Relaxed structures from a DFT study of a vacancy of S in free-standing monolayer MoS2 (2H) under 4% biaxial tension

They can include metastable forms and reference structures, such as a clean host or a free molecule. Learned potentials proposed many of the starting structures, and made any amorphous part.

A slab (Mo36S71, charge -2), relaxed in r2SCAN+rVV10:
107
Lattice="19.7951 0 0 -9.8976 17.1431 0 0 0 19" pbc="T T F"
S 3.318 1.905 7.95
S 0 1.905 7.989
S 6.602 1.906 8.002
S 9.898 1.906 8.012
S 13.195 1.904 8.003
S 16.488 1.915 7.955
S -1.651 4.75 7.97
S 1.659 4.777 7.951
S 4.954 4.764 8.003
S 8.254 4.763 8.014
S 11.551 4.761 8.018
S 14.848 4.755 8.012
S -3.301 7.607 8.012
S -0.002 7.622 7.994
S 3.303 7.62 8.002
S 6.603 7.623 8.015
S 9.901 7.621 8.022
S 13.198 7.615 8.022
S -4.954 10.473 8.02
S -1.653 10.474 8.01
S 1.648 10.478 8.006
S 4.951 10.476 8.012
S 8.25 10.48 8.019
S 11.545 10.479 8.023
S -6.609 13.338 8.013
S -3.303 13.331 8.01
S -0.004 13.331 8.006
S 3.297 13.33 8.005
S 6.598 13.332 8.005
S 9.893 13.338 8.014
S -8.261 16.196 7.971
S -4.948 16.187 7.994
S -1.649 16.188 8.006
S 1.645 16.189 8.004
S 4.943 16.186 7.989
S 8.256 16.179 7.958
Mo 1.674 2.869 9.413
Mo 3.287 0.016 9.488
Mo 13.198 -0.001 9.513
Mo 16.513 0.01 9.48
Mo 19.764 0.006 9.458
Mo 4.937 2.849 9.505
Mo 14.855 2.845 9.513
Mo 18.131 2.826 9.454
Mo 8.246 2.857 9.525
Mo 11.552 2.853 9.528
Mo 0.008 5.696 9.488
Mo 3.288 5.706 9.505
Mo 6.598 5.714 9.522
Mo 9.902 5.714 9.534
Mo 13.204 5.705 9.532
Mo 16.506 5.69 9.52
Mo -4.945 8.563 9.532
Mo -1.644 8.564 9.518
Mo 1.645 8.567 9.514
Mo 4.948 8.569 9.525
Mo 8.25 8.575 9.534
Mo 11.549 8.572 9.537
Mo -6.603 11.436 9.533
Mo -3.3 11.428 9.528
Mo -0.002 11.427 9.522
Mo 3.298 11.429 9.523
Mo 6.598 11.435 9.529
Mo 9.894 11.439 9.533
Mo -4.953 14.294 9.518
Mo -1.651 14.285 9.521
Mo 1.647 14.284 9.518
Mo 4.949 14.288 9.514
Mo 8.243 14.299 9.515
Mo 11.532 14.306 9.521
Mo -3.305 17.141 9.514
Mo -0.001 17.141 9.522
S 3.233 1.91 10.988
S 6.585 1.902 11.031
S 9.896 1.9 11.039
S 13.21 1.895 11.035
S 16.559 1.882 11.008
S -1.606 4.69 10.996
S 1.622 4.701 10.986
S 14.863 4.741 11.036
S 4.932 4.751 11.021
S 8.244 4.759 11.042
S 11.553 4.755 11.046
S -3.284 7.601 11.037
S 0.001 7.593 11.019
S 3.29 7.608 11.03
S 6.594 7.616 11.042
S 13.203 7.612 11.048
S -4.949 10.476 11.044
S -1.648 10.469 11.036
S 1.647 10.47 11.033
S 4.944 10.476 11.039
S 8.246 10.484 11.047
S 11.545 10.485 11.048
S -3.304 13.338 11.036
S -0.001 13.332 11.035
S 3.3 13.337 11.032
S 6.597 13.349 11.036
S -6.606 13.355 11.037
S 9.889 13.357 11.038
S -4.971 16.204 11.019
S -1.656 16.191 11.033
S 1.653 16.19 11.032
S 4.966 16.201 11.012
S -8.286 16.265 10.999
S 8.26 16.258 11.01
S 9.898 7.619 11.05

A slab (Mo36S71, charge -2, net moment 4 μB), relaxed in r2SCAN+rVV10:
107
Lattice="19.7951 0 0 -9.8976 17.1431 0 0 0 19" pbc="T T F"
S 3.366 1.888 7.951
S 6.621 1.899 8.006
S 9.898 1.9 8.017
S 13.174 1.899 8.006
S 16.428 1.889 7.952
S -1.671 4.823 7.955
S 1.67 4.822 7.955
S 4.96 4.767 8.009
S 8.252 4.762 8.017
S 11.543 4.762 8.018
S 14.836 4.767 8.01
S -3.306 7.643 8.006
S 0 7.635 8.011
S 3.306 7.643 8.006
S 6.6 7.623 8.018
S 9.898 7.619 8.021
S 13.195 7.623 8.019
S -4.947 10.478 8.018
S -1.648 10.485 8.016
S 1.648 10.485 8.016
S 4.947 10.478 8.018
S 8.247 10.475 8.019
S 11.548 10.475 8.019
S -6.584 13.319 8.007
S -3.293 13.331 8.015
S 0 13.332 8.018
S 3.293 13.331 8.016
S 6.584 13.319 8.007
S 9.897 13.322 8.01
S -8.206 16.146 7.957
S 8.206 16.146 7.957
S -4.931 16.179 8.007
S -1.642 16.185 8.014
S 1.642 16.185 8.015
S 4.932 16.18 8.008
S 0 1.906 8.176
Mo 1.775 2.918 9.422
Mo 18.02 2.92 9.423
Mo 9.898 17.015 9.426
Mo 4.969 2.846 9.511
Mo 14.826 2.846 9.513
Mo 8.252 2.854 9.531
Mo 11.543 2.854 9.531
Mo -3.3 5.738 9.511
Mo 0 5.719 9.508
Mo 3.3 5.738 9.51
Mo 6.602 5.715 9.528
Mo 9.897 5.713 9.534
Mo 13.193 5.716 9.529
Mo -4.948 8.577 9.532
Mo -1.654 8.581 9.527
Mo 1.654 8.581 9.527
Mo 4.948 8.576 9.532
Mo 8.247 8.573 9.534
Mo 11.548 8.573 9.535
Mo -6.594 11.428 9.532
Mo -3.296 11.431 9.533
Mo 0 11.431 9.533
Mo 3.296 11.431 9.533
Mo 6.594 11.428 9.532
Mo 9.898 11.427 9.529
Mo -8.231 14.275 9.514
Mo -4.942 14.28 9.525
Mo -1.647 14.285 9.533
Mo 1.647 14.285 9.533
Mo 4.942 14.28 9.526
Mo 8.231 14.275 9.514
Mo -6.588 17.14 9.506
Mo -3.289 17.138 9.525
Mo 0 17.139 9.533
Mo 3.289 17.139 9.526
Mo 6.588 17.14 9.507
S 3.288 1.906 11.012
S 6.601 1.9 11.041
S 9.897 1.901 11.048
S 13.193 1.9 11.042
S 16.508 1.907 11.013
S -1.643 4.741 11.01
S 1.643 4.74 11.009
S 4.942 4.758 11.025
S 8.247 4.761 11.046
S 11.548 4.761 11.047
S 14.853 4.759 11.026
S -3.298 7.623 11.043
S 0 7.616 11.03
S 3.298 7.623 11.042
S 6.596 7.618 11.046
S 9.898 7.618 11.049
S 13.199 7.619 11.047
S -4.946 10.478 11.048
S -1.648 10.479 11.048
S 1.648 10.478 11.048
S 4.946 10.478 11.048
S 8.249 10.479 11.047
S 11.546 10.479 11.047
S -6.593 13.334 11.043
S -3.299 13.335 11.047
S 0 13.333 11.049
S 3.298 13.335 11.048
S 6.594 13.334 11.043
S 9.898 13.342 11.029
S -8.26 16.207 11.01
S -4.949 16.19 11.031
S -1.648 16.189 11.047
S 1.648 16.189 11.048
S 4.949 16.19 11.032
S 8.261 16.208 11.01

A slab (Mo36S71, charge -2), relaxed in HSE06:
107
Lattice="19.6581 0 0 -9.829 17.0244 0 0 0 19" pbc="T T F"
S 16.323 1.874 7.945
S -1.651 4.786 7.947
S -0.004 1.895 7.974
S 3.299 1.892 7.959
S 6.558 1.888 8.015
S 9.823 1.889 8.022
S 13.085 1.887 8.007
S 1.626 4.694 8.002
S 4.904 4.718 8.031
S 8.179 4.728 8.033
S 11.451 4.731 8.023
S 14.726 4.739 8.001
S 3.271 7.548 8.035
S -3.283 7.585 8.008
S 0.003 7.572 8.011
S 6.544 7.564 8.043
S 9.818 7.573 8.037
S 13.095 7.579 8.024
S -4.916 10.41 8.023
S -1.632 10.407 8.02
S 1.644 10.4 8.031
S 4.917 10.402 8.044
S 8.189 10.414 8.044
S 11.461 10.415 8.034
S -6.549 13.24 8.016
S -3.264 13.233 8.013
S 0.009 13.235 8.021
S 3.281 13.237 8.031
S 6.565 13.254 8.036
S 9.833 13.257 8.033
S -8.184 16.063 7.962
S -4.886 16.062 7.988
S -1.625 16.071 8.013
S 1.637 16.07 8.019
S 4.908 16.071 8.009
S 8.214 16.106 8.002
Mo 17.954 2.871 9.351
Mo 0.106 0.036 9.466
Mo 16.372 0.022 9.499
Mo 1.669 2.726 9.462
Mo 4.91 2.815 9.521
Mo 8.185 2.83 9.533
Mo 11.46 2.835 9.528
Mo 14.734 2.833 9.495
Mo 3.258 5.641 9.53
Mo -3.279 5.684 9.495
Mo -0.022 5.668 9.502
Mo 6.539 5.664 9.544
Mo 9.818 5.675 9.539
Mo 13.096 5.679 9.52
Mo -4.917 8.519 9.528
Mo -1.637 8.514 9.521
Mo 1.63 8.505 9.534
Mo 4.905 8.503 9.548
Mo 8.184 8.517 9.549
Mo 11.461 8.521 9.54
Mo 0.003 11.348 9.533
Mo 3.276 11.349 9.544
Mo -6.55 11.359 9.534
Mo -3.272 11.35 9.528
Mo 6.555 11.362 9.549
Mo 9.831 11.367 9.545
Mo -8.176 14.204 9.523
Mo -4.903 14.183 9.515
Mo -1.631 14.182 9.524
Mo 1.64 14.184 9.533
Mo 4.916 14.197 9.533
Mo 8.21 14.22 9.531
Mo -6.54 17.018 9.474
Mo -3.267 17.016 9.515
Mo 0.002 17.019 9.528
Mo 3.274 17.021 9.521
S 3.23 1.831 11.024
S 6.543 1.874 11.035
S 9.828 1.884 11.038
S 13.113 1.891 11.026
S 16.441 1.92 10.97
S 1.583 4.618 10.987
S -1.636 4.66 10.97
S 4.89 4.701 11.04
S 8.181 4.719 11.047
S 11.468 4.727 11.037
S 14.753 4.722 11.006
S -0.008 7.544 11.026
S 3.254 7.539 11.045
S -3.272 7.559 11.027
S 13.107 7.566 11.037
S -4.909 10.408 11.039
S -1.637 10.399 11.037
S 1.634 10.397 11.045
S 11.471 10.417 11.048
S -3.272 13.242 11.032
S 0.001 13.239 11.04
S 3.28 13.247 11.045
S -6.543 13.26 11.035
S 6.565 13.275 11.045
S 9.84 13.278 11.042
S -4.915 16.079 11.007
S -1.637 16.073 11.031
S 1.642 16.078 11.037
S 4.928 16.096 11.025
S -8.163 16.153 11.024
S 8.255 16.185 10.987
S 6.542 7.558 11.054
S 9.826 7.568 11.051
S 4.913 10.404 11.054
S 8.192 10.417 11.055

A slab (Mo36S71, charge +1, net moment 1 μB), relaxed in HSE06:
107
Lattice="19.6581 0 0 -9.829 17.0244 0 0 0 19" pbc="T T F"
S 0 1.891 8.007
S 3.262 1.919 7.97
S 6.547 1.899 8.002
S 9.829 1.897 8.004
S 13.111 1.899 8.003
S 16.396 1.919 7.97
S -1.655 4.703 7.97
S 1.655 4.703 7.97
S 4.916 4.73 8.008
S 8.191 4.731 8.011
S 11.467 4.731 8.011
S 14.742 4.73 8.009
S -3.28 7.558 8.002
S 0 7.554 7.991
S 3.28 7.558 8.002
S 6.555 7.565 8.011
S 9.829 7.566 8.014
S 13.103 7.565 8.011
S -4.919 10.401 8.004
S -1.64 10.399 7.994
S 1.64 10.4 7.994
S 4.919 10.401 8.004
S 8.193 10.402 8.011
S 11.465 10.402 8.011
S -6.562 13.242 8.002
S -3.281 13.241 7.994
S 0 13.241 7.992
S 3.281 13.241 7.994
S 6.562 13.242 8.002
S 9.829 13.239 8.008
S -8.222 16.077 7.97
S -4.925 16.085 7.991
S -1.641 16.082 7.994
S 1.641 16.083 7.994
S 4.925 16.085 7.992
S 8.222 16.077 7.97
Mo 0 0.015 9.475
Mo 3.244 0.018 9.478
Mo 6.545 0.004 9.501
Mo 9.829 0 9.505
Mo 13.113 0.004 9.502
Mo 16.414 0.018 9.479
Mo -1.625 2.83 9.475
Mo 1.625 2.83 9.475
Mo 4.902 2.838 9.51
Mo 8.188 2.837 9.514
Mo 11.471 2.837 9.515
Mo 14.756 2.838 9.511
Mo 0 5.638 9.479
Mo -3.27 5.664 9.511
Mo 3.27 5.664 9.51
Mo 6.55 5.673 9.52
Mo 9.829 5.674 9.522
Mo 13.108 5.673 9.52
Mo -4.913 8.509 9.514
Mo -1.638 8.504 9.501
Mo 1.638 8.504 9.501
Mo 4.913 8.509 9.514
Mo 8.19 8.512 9.522
Mo 11.468 8.512 9.522
Mo -3.277 11.349 9.504
Mo 0 11.347 9.5
Mo 3.277 11.349 9.504
Mo -6.554 11.352 9.514
Mo 6.554 11.352 9.514
Mo 9.829 11.353 9.52
Mo -8.197 14.197 9.51
Mo -4.922 14.191 9.501
Mo -1.64 14.188 9.5
Mo 1.64 14.188 9.5
Mo 4.922 14.191 9.502
Mo 8.197 14.197 9.511
S 3.216 1.884 10.991
S 6.542 1.886 11.016
S 9.829 1.886 11.019
S 13.115 1.886 11.016
S 16.442 1.884 10.992
S -1.602 4.68 10.992
S 1.602 4.68 10.992
S 4.906 4.724 11.021
S 8.189 4.725 11.028
S 11.469 4.725 11.028
S 14.752 4.724 11.022
S 0 7.54 10.997
S -3.267 7.56 11.016
S 3.267 7.56 11.016
S 6.548 7.567 11.027
S 9.829 7.566 11.03
S 13.11 7.567 11.028
S -4.91 10.406 11.019
S -1.635 10.4 11.009
S 1.635 10.4 11.009
S 4.91 10.406 11.019
S 8.188 10.407 11.028
S 11.47 10.408 11.027
S -3.278 13.246 11.009
S 0 13.241 11.007
S 3.278 13.246 11.009
S -6.553 13.253 11.016
S 6.553 13.252 11.016
S 9.829 13.25 11.022
S -8.215 16.134 10.991
S -4.938 16.092 10.997
S -1.643 16.078 11.009
S 1.643 16.078 11.009
S 4.938 16.092 10.997
S 8.215 16.134 10.992

A slab (Mo36S71, net moment 2 μB), relaxed in HSE06:
107
Lattice="19.6581 0 0 -9.829 17.0244 0 0 0 19" pbc="T T F"
S 3.388 1.877 7.957
S 6.597 1.884 8.006
S 9.829 1.887 8.019
S 13.062 1.884 8.006
S 16.27 1.877 7.957
S 4.945 4.746 8.014
S 8.201 4.732 8.019
S 11.457 4.732 8.019
S 14.714 4.746 8.014
S -1.681 4.833 7.957
S 1.681 4.833 7.957
S -3.292 7.608 8.006
S 0 7.594 8.014
S 3.292 7.608 8.006
S 6.56 7.574 8.019
S 9.829 7.566 8.023
S 13.098 7.574 8.019
S -4.91 10.406 8.019
S -1.637 10.416 8.017
S 1.637 10.416 8.017
S 4.91 10.406 8.019
S 8.188 10.393 8.019
S 11.47 10.393 8.019
S -6.524 13.207 8.006
S -3.265 13.236 8.017
S 0 13.241 8.022
S 3.265 13.236 8.017
S 6.524 13.207 8.006
S 9.829 13.206 8.014
S -8.122 15.99 7.957
S 8.122 15.989 7.957
S -4.89 16.065 8.013
S -1.628 16.071 8.017
S 1.628 16.071 8.017
S 4.891 16.065 8.013
S 0 1.892 8.478
Mo 1.836 2.952 9.41
Mo 17.822 2.952 9.41
Mo 9.829 16.795 9.41
Mo 4.968 2.829 9.51
Mo 8.204 2.837 9.529
Mo 11.455 2.837 9.529
Mo 14.69 2.829 9.51
Mo -3.295 5.725 9.51
Mo 0 5.693 9.503
Mo 3.296 5.725 9.51
Mo 6.569 5.684 9.525
Mo 9.829 5.676 9.531
Mo 13.09 5.684 9.525
Mo -4.92 8.523 9.529
Mo -1.646 8.53 9.524
Mo 1.646 8.53 9.524
Mo 4.92 8.523 9.529
Mo 8.192 8.512 9.531
Mo 11.467 8.512 9.531
Mo -6.546 11.339 9.529
Mo 6.546 11.339 9.529
Mo 9.829 11.331 9.525
Mo -3.271 11.352 9.532
Mo 0 11.353 9.532
Mo 3.272 11.352 9.532
Mo -8.157 14.145 9.51
Mo 8.157 14.145 9.51
Mo -4.903 14.171 9.524
Mo -1.635 14.185 9.532
Mo 1.635 14.185 9.532
Mo 4.903 14.171 9.524
Mo -6.537 17.015 9.503
Mo -3.257 17.022 9.524
Mo 0 17.019 9.532
Mo 3.257 17.022 9.524
Mo 6.537 17.015 9.503
S 3.3 1.91 11.004
S 6.576 1.888 11.038
S 9.829 1.888 11.043
S 13.082 1.888 11.038
S 16.359 1.909 11.004
S -1.665 4.74 11.004
S 1.666 4.74 11.004
S 4.926 4.735 11.015
S 8.195 4.731 11.041
S 11.463 4.731 11.041
S 14.733 4.735 11.015
S -3.285 7.588 11.038
S 0 7.57 11.02
S 3.285 7.588 11.038
S 6.557 7.569 11.041
S 9.829 7.566 11.042
S 13.101 7.569 11.041
S -4.911 10.406 11.043
S -1.637 10.408 11.043
S 1.637 10.408 11.043
S 4.911 10.406 11.043
S 8.191 10.399 11.041
S 11.468 10.399 11.041
S -6.538 13.223 11.038
S -3.272 13.24 11.043
S 0 13.241 11.043
S 3.272 13.24 11.043
S 6.538 13.223 11.038
S 9.829 13.229 11.015
S -8.195 16.05 11.004
S 8.195 16.05 11.004
S -4.911 16.077 11.02
S -1.635 16.075 11.043
S 1.635 16.075 11.043
S 4.911 16.077 11.02

A slab (Mo36S71, charge -2, net moment 2 μB), relaxed in HSE06:
107
Lattice="19.6581 0 0 -9.829 17.0244 0 0 0 19" pbc="T T F"
S 0 1.891 7.97
S 3.313 1.87 7.958
S 6.564 1.885 8.012
S 9.829 1.887 8.023
S 13.094 1.884 8.012
S 16.346 1.87 7.958
S 4.914 4.728 8.012
S 8.191 4.727 8.023
S 11.467 4.727 8.024
S 14.745 4.729 8.012
S -1.637 4.771 7.958
S 1.638 4.771 7.958
S -3.276 7.58 8.012
S 0 7.594 8.006
S 3.276 7.579 8.012
S 6.551 7.568 8.024
S 9.829 7.567 8.026
S 13.108 7.568 8.023
S -4.911 10.406 8.023
S -1.637 10.414 8.019
S 1.637 10.414 8.019
S 4.911 10.406 8.023
S 8.189 10.405 8.023
S 11.469 10.406 8.023
S -6.541 13.236 8.012
S -3.267 13.237 8.019
S 0 13.241 8.022
S 3.266 13.237 8.019
S 6.54 13.235 8.012
S 9.829 13.243 8.012
S -8.154 16.058 7.958
S -4.89 16.065 8.006
S -1.63 16.072 8.019
S 1.63 16.072 8.019
S 4.89 16.064 8.006
S 8.153 16.058 7.958
Mo 1.673 2.857 9.403
Mo 17.986 2.857 9.403
Mo 9.828 16.985 9.403
Mo 4.914 2.826 9.506
Mo 8.191 2.833 9.53
Mo 11.468 2.833 9.529
Mo 14.744 2.826 9.505
Mo -3.266 5.68 9.505
Mo 0 5.691 9.496
Mo 3.266 5.68 9.505
Mo 6.548 5.672 9.526
Mo 9.829 5.673 9.532
Mo 13.11 5.672 9.526
Mo -4.91 8.514 9.529
Mo -1.637 8.524 9.523
Mo 1.637 8.524 9.523
Mo 4.91 8.514 9.53
Mo 8.189 8.513 9.532
Mo 11.469 8.514 9.532
Mo -6.549 11.353 9.529
Mo -3.272 11.352 9.532
Mo 0 11.354 9.531
Mo 3.272 11.352 9.532
Mo 6.549 11.353 9.529
Mo 9.829 11.355 9.526
Mo -8.181 14.194 9.505
Mo -4.904 14.182 9.523
Mo -1.635 14.185 9.531
Mo 1.634 14.185 9.531
Mo 4.903 14.182 9.523
Mo 8.181 14.193 9.506
Mo -6.538 17.017 9.496
Mo -3.267 17.018 9.522
Mo 0 17.019 9.532
Mo 3.267 17.017 9.523
Mo 6.538 17.016 9.496
S 3.217 1.887 10.984
S 6.541 1.886 11.03
S 9.829 1.888 11.039
S 13.118 1.886 11.03
S 16.442 1.887 10.984
S -1.604 4.679 10.983
S 1.604 4.679 10.983
S 4.894 4.717 11.016
S 8.185 4.725 11.037
S 11.474 4.725 11.037
S 14.765 4.717 11.016
S -3.265 7.559 11.03
S 0 7.566 11.022
S 3.265 7.558 11.03
S 6.546 7.563 11.037
S 9.829 7.567 11.04
S 13.112 7.563 11.037
S -4.911 10.406 11.039
S -1.636 10.405 11.04
S 1.636 10.405 11.04
S 4.911 10.405 11.039
S 8.191 10.412 11.037
S 11.467 10.412 11.037
S -3.274 13.242 11.04
S 0 13.241 11.042
S 3.274 13.242 11.04
S -6.554 13.255 11.03
S 6.553 13.254 11.03
S 9.829 13.266 11.016
S -8.218 16.134 10.983
S -4.915 16.079 11.022
S -1.638 16.076 11.04
S 1.638 16.076 11.04
S 4.915 16.079 11.022
S 8.216 16.133 10.984

A slab (Mo36S71, charge -1, net moment 3 μB), relaxed in HSE06:
107
Lattice="19.6581 0 0 -9.829 17.0244 0 0 0 19" pbc="T T F"
S 3.346 1.873 7.955
S 6.578 1.883 8.009
S 9.829 1.886 8.022
S 13.08 1.883 8.01
S 16.312 1.873 7.957
S 4.926 4.736 8.013
S 8.195 4.728 8.02
S 11.463 4.728 8.021
S 14.732 4.736 8.014
S -1.657 4.798 7.957
S 1.657 4.799 7.956
S -3.282 7.592 8.01
S 0 7.59 8.015
S 3.282 7.593 8.01
S 6.554 7.57 8.02
S 9.829 7.566 8.024
S 13.104 7.57 8.021
S -4.91 10.406 8.022
S -1.636 10.414 8.02
S 1.636 10.414 8.02
S 4.91 10.406 8.022
S 8.188 10.4 8.02
S 11.47 10.4 8.02
S -6.533 13.223 8.009
S -3.266 13.237 8.02
S 0 13.241 8.024
S 3.266 13.237 8.02
S 6.533 13.223 8.01
S 9.829 13.227 8.013
S -8.14 16.027 7.955
S 8.139 16.027 7.956
S -4.894 16.067 8.014
S -1.63 16.072 8.02
S 1.63 16.072 8.02
S 4.894 16.067 8.015
S 0 1.892 8.141
Mo 1.755 2.905 9.413
Mo 17.903 2.905 9.414
Mo 9.829 16.889 9.413
Mo 4.938 2.826 9.508
Mo 8.196 2.835 9.529
Mo 11.462 2.835 9.53
Mo 14.72 2.826 9.509
Mo -3.278 5.701 9.509
Mo 0 5.688 9.507
Mo 3.278 5.701 9.508
Mo 6.557 5.677 9.525
Mo 9.829 5.674 9.531
Mo 13.101 5.677 9.526
Mo -4.915 8.518 9.53
Mo -1.641 8.526 9.526
Mo 1.641 8.526 9.526
Mo 4.915 8.518 9.529
Mo 8.19 8.513 9.531
Mo 11.468 8.513 9.531
Mo -6.548 11.346 9.529
Mo 6.548 11.346 9.529
Mo 9.829 11.344 9.525
Mo -3.272 11.352 9.533
Mo 0 11.353 9.534
Mo 3.272 11.352 9.533
Mo -8.169 14.172 9.508
Mo -4.904 14.177 9.525
Mo -1.635 14.185 9.534
Mo 1.635 14.185 9.534
Mo 4.904 14.177 9.526
Mo 8.169 14.172 9.508
Mo -6.541 17.017 9.505
Mo -3.263 17.02 9.525
Mo 0 17.019 9.533
Mo 3.263 17.02 9.526
Mo 6.541 17.018 9.507
S 3.262 1.899 10.998
S 6.557 1.888 11.034
S 9.829 1.889 11.041
S 13.1 1.888 11.035
S 16.396 1.899 10.999
S -1.637 4.713 10.999
S 1.638 4.713 10.998
S 4.909 4.725 11.015
S 8.189 4.728 11.038
S 11.468 4.728 11.038
S 14.749 4.726 11.016
S -3.275 7.573 11.035
S 0 7.568 11.025
S 3.276 7.572 11.034
S 6.552 7.565 11.038
S 9.829 7.566 11.04
S 13.106 7.566 11.038
S -4.912 10.405 11.041
S -1.637 10.406 11.043
S 1.637 10.406 11.043
S 4.912 10.405 11.041
S 8.191 10.405 11.038
S 11.467 10.405 11.038
S -6.547 13.239 11.034
S -3.274 13.241 11.043
S 0 13.241 11.045
S 3.273 13.241 11.043
S 6.547 13.239 11.034
S 9.829 13.248 11.015
S -8.204 16.087 10.998
S -4.913 16.078 11.024
S -1.637 16.076 11.043
S 1.636 16.076 11.043
S 4.913 16.077 11.025
S 8.204 16.087 10.998

A slab (Mo36S71, charge +2), relaxed in rev-vdW-DF2:
107
Lattice="19.7809 0 0 -9.8905 17.1308 0 0 0 19" pbc="T T F"
S 3.373 1.946 7.95
S 16.408 1.947 7.948
S -1.724 4.802 7.947
S 1.726 4.802 7.949
S -8.241 16.091 7.95
S 8.243 16.091 7.949
S 6.625 1.913 7.974
S 9.89 1.909 7.976
S 13.155 1.913 7.972
S 4.985 4.781 7.993
S 8.254 4.768 7.984
S 11.526 4.768 7.984
S 14.796 4.781 7.992
S -3.321 7.637 7.972
S 0 7.602 7.974
S 3.321 7.637 7.972
S 6.608 7.62 7.984
S 9.89 7.614 7.988
S 13.173 7.62 7.984
S -4.95 10.467 7.977
S -1.651 10.467 7.969
S 1.651 10.467 7.969
S 4.95 10.466 7.976
S 8.244 10.454 7.985
S 11.537 10.454 7.985
S -6.586 13.292 7.974
S -3.3 13.323 7.971
S -0.001 13.324 7.97
S 3.299 13.323 7.969
S 6.586 13.292 7.973
S 9.891 13.278 7.994
S -4.955 16.185 7.976
S -1.649 16.182 7.97
S 1.648 16.182 7.969
S 4.955 16.184 7.974
S 0.001 1.903 8.55
Mo 3.266 0.018 9.48
Mo 6.598 0.01 9.502
Mo 9.89 0.001 9.503
Mo 13.183 0.01 9.499
Mo 16.515 0.018 9.478
Mo 4.997 2.863 9.519
Mo 8.255 2.861 9.514
Mo 11.526 2.861 9.513
Mo 14.784 2.863 9.517
Mo 1.824 2.956 9.488
Mo 17.958 2.956 9.486
Mo 0 5.674 9.477
Mo 6.618 5.724 9.52
Mo 9.891 5.714 9.519
Mo 13.163 5.724 9.519
Mo 3.33 5.752 9.518
Mo 16.452 5.751 9.516
Mo -1.659 8.564 9.499
Mo 1.659 8.564 9.5
Mo 4.957 8.574 9.513
Mo 8.246 8.564 9.52
Mo 11.536 8.563 9.519
Mo 14.824 8.573 9.513
Mo -3.298 11.42 9.503
Mo 0 11.417 9.499
Mo 3.298 11.42 9.503
Mo 6.592 11.406 9.514
Mo 9.891 11.392 9.521
Mo 13.189 11.406 9.514
Mo 8.223 14.227 9.519
Mo 11.559 14.227 9.519
Mo -4.951 14.267 9.502
Mo -1.652 14.278 9.5
Mo 1.651 14.277 9.499
Mo 4.951 14.267 9.5
Mo 9.891 16.928 9.488
S 3.331 1.918 11.032
S 6.627 1.9 11.046
S 9.891 1.898 11.043
S 13.155 1.9 11.044
S 16.45 1.919 11.029
S -1.679 4.78 11.029
S 1.679 4.781 11.03
S 4.978 4.778 11.043
S 14.804 4.777 11.041
S -3.31 7.643 11.044
S 0 7.586 11.009
S 3.31 7.644 11.044
S -4.94 10.471 11.043
S -1.646 10.466 11.03
S 1.646 10.466 11.03
S 4.94 10.472 11.043
S -6.574 13.297 11.046
S -3.298 13.326 11.031
S 0 13.324 11.026
S 3.298 13.327 11.03
S 6.574 13.298 11.045
S 9.89 13.287 11.044
S -8.238 16.142 11.032
S 8.238 16.142 11.03
S -4.969 16.193 11.011
S -1.651 16.178 11.031
S 1.652 16.178 11.03
S 4.969 16.193 11.009
S 8.255 4.761 11.052
S 11.527 4.761 11.051
S 6.602 7.623 11.052
S 9.891 7.613 11.052
S 13.179 7.622 11.051
S 8.238 10.457 11.052
S 11.543 10.456 11.053

A slab (Mo36S71, charge +1, net moment 1 μB), relaxed in rev-vdW-DF2:
107
Lattice="19.7809 0 0 -9.8905 17.1308 0 0 0 19" pbc="T T F"
S -1.713 4.849 7.934
S -8.196 16.078 7.932
S 3.365 1.94 7.967
S 6.62 1.912 7.992
S 9.887 1.907 7.995
S 13.149 1.907 7.983
S 16.392 1.914 7.952
S 1.714 4.8 7.968
S 4.976 4.776 8.014
S 8.249 4.766 8.004
S 11.526 4.766 7.998
S 14.8 4.783 7.995
S 0.004 7.619 7.986
S 3.317 7.633 7.993
S 6.603 7.616 8.004
S 9.889 7.613 8.003
S 13.176 7.622 7.995
S -3.318 7.653 7.979
S -4.944 10.469 7.988
S -1.647 10.474 7.984
S 1.652 10.471 7.988
S 4.946 10.464 7.996
S 8.242 10.453 7.998
S 11.54 10.454 7.995
S -6.57 13.285 7.978
S -3.291 13.322 7.983
S 0.002 13.325 7.988
S 3.294 13.32 7.989
S 6.577 13.289 7.983
S 9.893 13.281 7.994
S 8.205 16.094 7.951
S -4.939 16.18 7.985
S -1.645 16.181 7.987
S 1.644 16.179 7.988
S 4.939 16.176 7.991
S -0.009 1.898 8.57
Mo 17.946 3.005 9.441
Mo 9.927 16.894 9.44
Mo 3.283 0.005 9.491
Mo 6.602 0.006 9.516
Mo 9.889 0 9.522
Mo 13.176 0.005 9.516
Mo 16.488 0.002 9.5
Mo 1.81 2.948 9.508
Mo 4.989 2.857 9.537
Mo 8.252 2.859 9.531
Mo 11.526 2.859 9.527
Mo 14.784 2.858 9.514
Mo -0.002 5.696 9.492
Mo 3.321 5.748 9.537
Mo 6.612 5.721 9.539
Mo 9.89 5.713 9.534
Mo 13.168 5.724 9.526
Mo -3.322 5.766 9.514
Mo -4.954 8.578 9.523
Mo -1.657 8.574 9.512
Mo 1.658 8.57 9.517
Mo 4.954 8.572 9.532
Mo 8.244 8.564 9.534
Mo 11.537 8.564 9.53
Mo -6.587 11.407 9.522
Mo -3.294 11.422 9.517
Mo 0.001 11.42 9.516
Mo 3.296 11.42 9.522
Mo 6.591 11.407 9.526
Mo 9.893 11.397 9.525
Mo -8.206 14.226 9.513
Mo 8.218 14.229 9.513
Mo -4.942 14.264 9.511
Mo -1.648 14.277 9.515
Mo 1.649 14.276 9.518
Mo 4.944 14.264 9.516
S 3.321 1.905 11.048
S 16.464 1.932 11.022
S -1.676 4.792 11.039
S 1.663 4.779 11.049
S 14.817 4.774 11.039
S -0.001 7.6 11.025
S -1.646 10.47 11.046
S 1.646 10.469 11.049
S -3.295 13.326 11.045
S -0.001 13.324 11.045
S 3.295 13.324 11.049
S 9.894 13.3 11.038
S -8.227 16.139 11.038
S 8.257 16.147 11.022
S -4.958 16.185 11.024
S -1.65 16.177 11.048
S 1.648 16.178 11.049
S 4.953 16.183 11.03
S 6.621 1.897 11.062
S 9.891 1.899 11.058
S 13.163 1.902 11.055
S 4.968 4.772 11.061
S 8.253 4.76 11.067
S 11.533 4.762 11.061
S -3.307 7.644 11.053
S 3.305 7.641 11.063
S 6.601 7.622 11.068
S 9.893 7.615 11.063
S 13.183 7.621 11.059
S -4.938 10.473 11.053
S 4.942 10.472 11.058
S 8.242 10.462 11.061
S 11.543 10.461 11.059
S -6.572 13.299 11.052
S 6.58 13.303 11.054
